Relaxed surfaces of KBaGdWO6 (F-43m)

Miller indices refer to the conventional cell with roughly a = 8.5 Å. A slab's termination, or an adsorbate's site, needn't be the most stable one. Unless it was free, the lattice is the bulk crystal's, which may come from another functional.

A (100) slab (3 Ba, 3 Gd, 3 K, 18 O and 3 W atoms, net moment 21 μB), relaxed in r2SCAN with the first 10 atoms held:
30
Lattice="5.9414 0 0 0 5.9414 0 0 0 26.4785" pbc="T T F"
Gd 2.971 0 12.101
O 1.361 1.609 12.101
O 4.58 1.609 12.101
W 0 2.971 12.101
O 1.361 4.332 12.101
O 4.58 4.332 12.101
O 0 2.971 14.026
K 0 0 14.202
Ba 2.971 2.971 14.202
O 2.971 0 14.377
O 1.633 1.312 7.801
O 4.308 1.312 7.801
O 1.633 4.629 7.801
O 4.308 4.629 7.801
Gd 0 2.971 7.856
W 2.971 0 8.055
O 2.971 0 9.848
Ba 0 0 10.039
O 0 2.971 10.024
K 2.971 2.971 9.986
O 1.607 1.352 16.287
O 4.335 1.352 16.287
O 1.607 4.589 16.287
O 4.335 4.589 16.287
W 2.971 0 16.395
Gd 0 2.971 16.47
O 2.971 0 18.243
Ba 0 0 18.289
K 2.971 2.971 18.403
O 0 2.971 18.562

A (100) slab (6 Ba, 6 Gd, 6 K, 36 O and 6 W atoms, net moment 42 μB), relaxed in r2SCAN:
60
Lattice="8.4023 0 0 0 8.4023 0 0 0 28.4035" pbc="T T F"
O 6.233 1.832 8.141
O 2.17 6.57 8.141
K 0 0 8.182
Ba 4.201 0 8.339
O 2.12 0.004 9.947
W 6.309 2.11 9.928
W 2.093 6.292 9.928
O 6.283 8.399 9.947
O 4.32 2.009 10.011
O 8.212 1.984 10.035
O 0.19 6.419 10.035
O 4.083 6.393 10.011
Gd 2.066 2.193 10.136
O 6.241 3.956 10.081
O 2.161 4.446 10.081
Gd 6.337 6.21 10.136
O 6.265 1.945 11.92
O 2.138 6.457 11.92
Ba 0 0 12.064
K 4.201 0 12.094
K 0 4.201 12.131
Ba 4.201 4.201 12.095
O 2.076 2.113 12.267
O 6.326 6.289 12.267
O 2.099 0.189 14.237
O 0.177 2.101 14.202
W 2.09 2.101 14.202
O 4 2.101 14.202
Gd 6.292 2.101 14.202
O 2.099 4.012 14.167
O 6.303 4.39 14.167
Gd 2.11 6.302 14.202
O 4.402 6.302 14.202
W 6.312 6.302 14.202
O 8.225 6.302 14.202
O 6.303 8.213 14.237
O 2.076 2.088 16.137
O 6.326 6.314 16.137
K 0 0 16.273
Ba 4.201 0 16.309
Ba 0 4.201 16.34
K 4.201 4.201 16.309
O 6.265 2.256 16.484
O 2.138 6.146 16.484
O 6.241 0.245 18.323
Gd 2.066 2.009 18.267
Gd 6.337 6.394 18.267
O 2.161 8.157 18.323
O 4.32 2.192 18.392
O 8.212 2.218 18.368
O 0.19 6.185 18.368
O 4.083 6.21 18.392
W 6.309 2.091 18.476
O 2.12 4.197 18.457
O 6.283 4.205 18.457
W 2.093 6.311 18.476
Ba 4.201 4.201 20.065
K 0 4.201 20.222
O 6.233 2.369 20.262
O 2.17 6.033 20.262

A (110) slab (4 Ba, 4 Gd, 4 K, 24 O and 4 W atoms, net moment 28 μB), relaxed in r2SCAN:
40
Lattice="5.9414 0 0 0 8.4023 0 0 0 27.4344" pbc="T T F"
O 1.414 2.073 8.055
O 4.527 2.073 8.055
W 0 2.144 9.137
O 0 0.115 9.273
Ba 2.971 0.365 9.327
K 2.971 3.973 9.286
O 0 4.068 9.35
Gd 0 6.336 9.398
O 1.36 2.081 10.748
O 4.581 2.081 10.748
O 1.642 6.287 10.708
O 4.3 6.287 10.708
Ba 0 4.081 12.136
K 0 0.067 12.172
O 2.971 4.387 12.177
W 2.971 6.3 12.206
O 2.971 8.203 12.164
Gd 2.971 2.097 12.259
O 1.58 6.3 13.456
O 4.361 6.3 13.456
O 1.39 2.099 13.979
O 4.551 2.099 13.979
W 0 2.099 15.229
Gd 0 6.298 15.175
O 0 0.186 15.258
O 0 4.002 15.27
K 2.971 4.268 15.262
Ba 2.971 8.282 15.298
O 1.329 2.086 16.727
O 4.612 2.086 16.727
O 1.61 6.282 16.686
O 4.331 6.282 16.686
Gd 2.971 2.135 18.036
Ba 0 4.566 18.107
K 0 8.174 18.149
O 2.971 8.269 18.085
O 2.971 4.316 18.161
W 2.971 6.346 18.298
O 1.556 6.274 19.379
O 4.385 6.274 19.379

A (210) slab (6 Ba, 6 Gd, 6 K, 36 O and 6 W atoms, net moment 42 μB), relaxed in r2SCAN with the first 29 atoms held:
60
Lattice="8.4023 0 0 -4.2012 9.3941 0 0 0 27.7768" pbc="T T F"
W -2.101 6.576 11.501
O -0.176 6.576 11.501
Gd 2.101 6.576 11.501
O 4.377 6.576 11.501
O 6.302 1.8 11.658
Ba 0 3.758 12.44
K 4.201 3.758 12.44
O -2.101 8.298 12.361
O 2.101 8.612 12.519
O -2.101 5.715 13.222
O -0.176 0.939 13.379
Gd 2.101 0.939 13.379
O 4.377 0.939 13.379
W 6.302 0.939 13.379
O 2.101 5.558 13.536
O 6.302 2.661 14.24
K 0 7.515 14.319
Ba 4.201 7.515 14.319
O 2.101 2.975 14.397
O 6.302 0.079 15.101
Gd -2.101 4.697 15.258
O 0.176 4.697 15.258
W 2.101 4.697 15.258
O 4.026 4.697 15.258
O -2.101 9.316 15.415
O 2.101 6.419 16.119
K 0 1.879 16.198
Ba 4.201 1.879 16.198
O -2.101 6.733 16.276
O 2.144 3.888 8.087
O 2.146 1.124 8.868
K 0.166 5.674 8.857
Ba 3.908 5.71 8.882
W 2.045 2.797 9.527
O 2.199 7.387 9.476
O 4.123 2.793 9.605
O 0.118 2.844 9.676
Gd 6.264 2.847 9.796
O -2.09 7.273 9.785
K -4.081 9.303 10.417
Ba -0.299 9.343 10.42
O 2.145 4.485 10.667
O -2.092 4.75 10.674
O 2.13 1.92 11.398
Gd 2.091 8.537 17.02
O 2.093 3.888 17.086
O 4.357 8.392 17.102
O -0.113 8.451 17.093
W -2.141 8.442 17.195
O 6.301 4.024 17.488
O 2.113 0.862 17.907
Ba -0.163 5.737 17.902
K 4.317 5.699 17.972
O 6.36 1.07 18.269
O -1.99 7.526 18.744
O 4.358 2.924 18.779
Gd 2.066 2.683 18.877
W 6.298 2.762 18.948
O -0.165 3.116 18.924
O 6.23 2.987 20.66

A (111) slab (6 Ba, 6 Gd, 6 K, 36 O and 6 W atoms, net moment 42 μB), relaxed in r2SCAN with the first 22 atoms held:
60
Lattice="5.9414 0 0 0 10.2907 0 0 0 30.3533" pbc="T T F"
Gd 0 0 12.751
Gd 2.971 5.145 12.751
K 0 3.43 13.964
K 2.971 8.576 13.964
O 1.609 0.929 14.065
O 4.332 0.929 14.065
O 2.971 3.287 14.065
O 1.361 6.075 14.065
O 4.58 6.075 14.065
O 0 8.432 14.065
W 2.971 1.715 15.177
W 0 6.86 15.177
O 2.971 0.143 16.288
O 1.609 2.501 16.288
O 4.332 2.501 16.288
O 0 5.289 16.288
O 1.361 7.646 16.288
O 4.58 7.646 16.288
Ba 0 0 16.389
Ba 2.971 5.145 16.389
Gd 0 3.43 17.602
Gd 2.971 8.576 17.602
Gd 2.971 1.722 8.144
K 2.971 5.383 9.126
O 1.4 2.585 9.158
O 4.541 2.585 9.158
O 2.971 10.272 9.205
O 0 4.94 9.272
O 1.598 7.877 9.314
O 4.344 7.877 9.314
K 0 10.118 9.33
W 0 3.481 10.321
W 2.971 8.53 10.291
Ba 0 6.93 11.209
O 0 1.828 11.407
O 1.383 4.159 11.432
O 4.558 4.159 11.432
O 2.971 6.999 11.47
O 1.63 9.438 11.495
O 4.311 9.438 11.495
Ba 2.971 1.617 11.58
K 2.971 1.772 18.736
K 0 6.842 18.901
O 1.613 4.3 18.983
O 4.328 4.3 18.983
O 2.971 6.749 18.95
O 0 1.612 19.118
O 1.396 9.518 19.076
O 4.546 9.518 19.076
W 2.971 5.223 20.086
W 0 10.232 20.124
Ba 0 3.74 21.018
O 1.628 5.903 21.136
O 4.314 5.903 21.136
Ba 2.971 8.358 21.162
O 2.971 3.542 21.306
O 0 8.859 21.305
O 1.391 0.836 21.355
O 4.551 0.836 21.355
Gd 2.971 1.742 22.277
